Relaxed point defects in Li2CdGeSe4 (Pmn21)

Each is one defect in a periodic cell, named by the atoms that it adds and removes. Nearby atoms may have rearranged, and its site needn't be the most stable one. Unless it was free, the lattice is the bulk crystal's, which may come from another functional.

Cd in place of one Li atom (Cd13Ge12Li23Se48, charge +1), relaxed in r2SCAN+rVV10:
96
Lattice="8.1196 7.1323 -6.7128 -8.1196 7.1323 -6.7128 0 14.2646 6.7128" pbc="T T T"
Se 0.004 13.253 -10.823
Li -1.995 11.932 -10.091
Li 1.995 11.929 -10.094
Ge -0.011 15.492 -10.145
Se -0.124 15.581 -7.753
Se 0.002 8.536 -7.731
Se 0.005 22.817 -7.744
Se -2.193 11.844 -7.575
Se 2.171 11.877 -7.571
Se -2.184 19.008 -7.568
Se 2.152 19.115 -7.604
Se 4.173 15.243 -7.51
Se -4.068 15.263 -7.455
Se -4.069 8.133 -7.434
Se 4.055 8.139 -7.443
Cd -0.001 27.471 -6.784
Li -6.059 9.462 -6.711
Li -2.071 9.452 -6.73
Li 2.068 9.467 -6.729
Li 6.049 9.46 -6.735
Ge -4.067 13.023 -6.744
Ge 4.064 12.996 -6.73
Cd -0.027 13.13 -6.733
Li -2.131 16.634 -6.704
Cd 2.063 16.609 -6.729
Cd -0.079 20.404 -6.719
Se -4.057 5.718 -4.387
Se 4.058 5.734 -4.38
Se -4.046 12.876 -4.386
Se 4.049 12.877 -4.377
Se -4.055 20.003 -4.37
Se 4.067 20.001 -4.379
Se -6.233 9.546 -4.169
Se 1.888 9.546 -4.212
Se 6.225 9.538 -4.211
Se -1.869 9.56 -4.214
Se -6.225 16.679 -4.211
Se -1.878 16.681 -4.204
Se 6.247 16.687 -4.205
Se -1.888 23.801 -4.203
Se 1.89 23.796 -4.2
Se 0.002 6.137 -4.089
Se 0.017 13.263 -4.086
Se 1.924 16.679 -4.089
Se -0.002 20.403 -4.077
Cd -4.033 8.18 -3.5
Li -1.984 4.8 -3.375
Li 1.991 4.802 -3.362
Cd 4.043 8.178 -3.407
Ge 0.009 8.377 -3.388
Li -1.987 11.946 -3.368
Li 6.127 11.936 -3.372
Li -6.132 11.963 -3.424
Cd -4.066 15.321 -3.405
Cd 4.151 15.292 -3.351
Ge -0.027 15.491 -3.366
Li -6.124 19.073 -3.364
Li -1.99 19.08 -3.354
Li 6.136 19.079 -3.355
Cd -4.061 22.454 -3.386
Cd 4.063 22.456 -3.388
Ge -0.001 22.651 -3.372
Li 1.997 11.926 -3.35
Li 1.996 19.128 -3.342
Se -0.001 1.398 -1.022
Se 0.006 8.532 -1.032
Se -0.001 15.662 -1.021
Se -2.171 11.875 -0.852
Se -5.944 18.987 -0.853
Se -2.165 4.736 -0.849
Se 2.165 4.725 -0.838
Se 2.173 11.866 -0.841
Se -2.167 18.997 -0.849
Se 2.169 19.003 -0.842
Se 5.938 18.993 -0.848
Se -4.057 15.285 -0.74
Se 4.059 15.276 -0.711
Cd 0.011 6.092 -0.045
Li -2.014 9.503 0.006
Li 2.067 9.468 -0.014
Ge 4.05 13.031 -0.009
Ge -4.022 13.061 -0.009
Cd 0.013 13.217 -0.023
Li -6.052 16.605 0
Li -2.066 16.612 -0.005
Li 2.065 16.612 0
Li 6.056 16.609 -0.004
Ge -4.06 20.15 -0.034
Ge 4.058 20.162 -0.022
Cd -0.001 20.354 -0.038
Se -1.887 16.666 2.509
Se 1.889 16.669 2.513
Se -0.015 6.144 2.617
Se 0.002 13.266 2.633
Ge 0.015 8.384 3.326
Ge 0.004 15.512 3.335

One interstitial Li atom (Cd12Ge12Li25Se48, charge +1), relaxed in r2SCAN+rVV10:
97
Lattice="8.1196 7.1323 -6.7128 -8.1196 7.1323 -6.7128 0 14.2646 6.7128" pbc="T T T"
Se 0.002 13.277 -10.799
Li -1.978 11.929 -10.08
Li 1.991 11.945 -10.07
Ge 0.004 15.517 -10.091
Se -0.013 8.532 -7.757
Se -0.005 22.823 -7.761
Se 0.004 15.67 -7.729
Se -2.175 11.878 -7.556
Se -2.158 19 -7.588
Se 2.168 19.01 -7.585
Se 4.081 8.142 -7.458
Se 2.178 11.867 -7.54
Se -4.068 15.283 -7.462
Se -4.054 8.134 -7.436
Se 4.047 15.288 -7.446
Li 2.07 9.444 -6.788
Cd 0.001 13.218 -6.779
Li -2.074 16.597 -6.766
Cd 0.02 20.38 -6.769
Li -6.045 9.469 -6.72
Li -2.069 9.475 -6.729
Li 6.055 9.473 -6.715
Ge -4.062 13.044 -6.741
Ge 4.051 13.052 -6.731
Li 2.061 16.622 -6.73
Cd 0.008 27.487 -6.747
Se -4.062 5.744 -4.373
Se 4.071 5.712 -4.392
Se -4.041 12.879 -4.383
Se -4.06 20.035 -4.401
Se 4.064 20.015 -4.4
Se 1.899 9.427 -4.279
Se 4.024 12.941 -4.348
Se 6.355 16.79 -4.288
Se -6.232 9.548 -4.201
Se -1.875 9.533 -4.213
Se 6.235 9.545 -4.199
Se -6.195 16.692 -4.236
Se -1.94 16.726 -4.238
Se 1.891 16.688 -4.193
Se -1.886 23.802 -4.237
Se 1.887 23.812 -4.21
Se -0.028 6.095 -4.092
Se 0.046 13.308 -4.072
Se 0.004 20.403 -4.117
Cd 4.247 15.449 -3.575
Li 2.01 11.741 -3.479
Ge -0.072 15.583 -3.452
Li 1.995 4.821 -3.365
Cd 4.097 8.145 -3.406
Cd -4.06 8.195 -3.411
Ge -0.009 8.337 -3.404
Li -1.965 11.939 -3.401
Li -6.128 11.954 -3.391
Li 6.114 11.958 -3.399
Cd -4.085 15.302 -3.39
Li -6.106 19.074 -3.359
Li -1.992 19.12 -3.363
Li 1.999 19.102 -3.376
Cd -4.041 22.481 -3.369
Cd 4.058 22.462 -3.405
Ge -0.001 22.644 -3.399
Li -2.016 4.792 -3.341
Li 6.128 19.137 -3.347
Li 2.013 14.206 -2.084
Se 0.011 8.527 -1.054
Se 0.047 15.637 -1.062
Se 0.002 1.408 -1.013
Se -2.209 11.858 -0.89
Se 2.147 11.942 -0.891
Se -5.941 19.003 -0.85
Se -2.169 18.999 -0.856
Se 2.177 19.022 -0.866
Se 5.955 19.004 -0.853
Se -2.187 4.745 -0.811
Se 2.182 4.734 -0.849
Se 4.032 15.263 -0.837
Se -4.037 15.29 -0.739
Cd 0.015 6.094 -0.058
Li -2.056 9.463 -0.077
Li 2.06 9.496 -0.056
Ge -4.077 13.044 -0.038
Ge 4.106 13.022 -0.029
Cd -0.14 13.196 0.049
Li -6.047 16.61 -0.016
Li -2.03 16.606 -0.013
Li 6.031 16.61 -0.043
Li 2.089 16.677 0.029
Ge -4.054 20.155 -0.017
Ge 4.071 20.167 -0.032
Cd -0.002 20.362 -0.04
Se -1.879 16.675 2.502
Se 1.903 16.683 2.522
Se -0.007 6.163 2.606
Se 0.023 13.281 2.66
Ge 0.048 8.398 3.312
Ge 0.006 15.54 3.349

Li in place of one Cd atom (Cd11Ge12Li25Se48, charge -1), relaxed in r2SCAN+rVV10:
96
Lattice="8.1196 7.1323 -6.7128 -8.1196 7.1323 -6.7128 0 14.2646 6.7128" pbc="T T T"
Se 0.001 13.263 -10.792
Li -1.994 11.929 -10.073
Li 1.997 11.93 -10.073
Ge -0.003 15.508 -10.082
Se -0.005 8.532 -7.747
Se -0.006 15.656 -7.724
Se -0.007 22.681 -7.704
Se 2.176 11.86 -7.55
Se -4.069 8.133 -7.451
Se 4.06 8.136 -7.451
Se -2.181 11.861 -7.55
Se -2.143 19.029 -7.519
Se 2.137 19.025 -7.515
Se -4.058 15.271 -7.43
Se 4.051 15.27 -7.432
Li -0.005 20.327 -6.774
Cd 0 27.46 -6.751
Li -6.058 9.464 -6.715
Li -2.068 9.454 -6.724
Li 2.058 9.455 -6.722
Li 6.05 9.466 -6.717
Ge -4.066 13.027 -6.719
Ge 4.062 13.027 -6.721
Cd -0.003 13.211 -6.742
Li -2.075 16.641 -6.727
Li 2.065 16.637 -6.725
Se -4.057 5.746 -4.372
Se 4.058 5.747 -4.372
Se -4.069 12.872 -4.364
Se 4.068 12.872 -4.366
Se -4.068 19.994 -4.37
Se 4.07 19.995 -4.368
Se -6.238 9.544 -4.194
Se -1.887 9.536 -4.199
Se 1.884 9.537 -4.198
Se 6.234 9.543 -4.197
Se -6.241 16.658 -4.193
Se -1.893 16.664 -4.197
Se 1.889 16.665 -4.195
Se 6.236 16.657 -4.196
Se 0.001 20.417 -4.192
Se -1.884 23.807 -4.198
Se 1.881 23.807 -4.196
Se 0.001 6.131 -4.101
Se -0.001 13.263 -4.082
Li -1.988 4.802 -3.362
Li 1.991 4.804 -3.362
Cd -4.067 8.192 -3.383
Cd 4.063 8.193 -3.381
Ge -0.002 8.368 -3.374
Cd -4.074 15.325 -3.365
Cd 4.071 15.325 -3.365
Ge -0.003 15.512 -3.373
Li -6.123 19.054 -3.354
Li -1.954 19.099 -3.397
Li 1.958 19.099 -3.395
Li 6.128 19.054 -3.356
Cd -4.035 22.44 -3.416
Cd 4.032 22.441 -3.416
Ge -0.003 22.59 -3.404
Li -6.132 11.942 -3.304
Li -1.997 11.937 -3.348
Li 1.997 11.938 -3.348
Li 6.133 11.942 -3.308
Se -0.004 1.385 -1.013
Se -0.005 8.518 -1.02
Se -0.006 15.662 -1.015
Se -2.176 18.999 -0.858
Se 2.173 18.999 -0.855
Se -2.172 4.734 -0.844
Se 2.169 4.732 -0.842
Se -2.171 11.865 -0.835
Se 2.163 11.863 -0.833
Se -5.945 18.973 -0.828
Se 5.942 18.979 -0.831
Se -4.054 15.262 -0.715
Se 4.043 15.263 -0.715
Cd -0.002 20.363 -0.065
Cd -0.002 6.087 0
Li -2.069 9.47 0.002
Li 2.059 9.469 0.004
Ge -4.097 13.001 -0.026
Ge 4.09 13.001 -0.028
Cd -0.004 13.206 -0.036
Li -6.096 16.544 -0.015
Li -2.074 16.6 -0.007
Li 2.062 16.599 -0.007
Li 6.082 16.551 -0.018
Ge -4.062 20.155 -0.022
Ge 4.059 20.157 -0.022
Se -1.889 16.665 2.519
Se 1.887 16.666 2.521
Se 0.001 6.129 2.634
Se 0.002 13.261 2.639
Ge -0.002 15.503 3.338
Ge -0.004 8.371 3.404
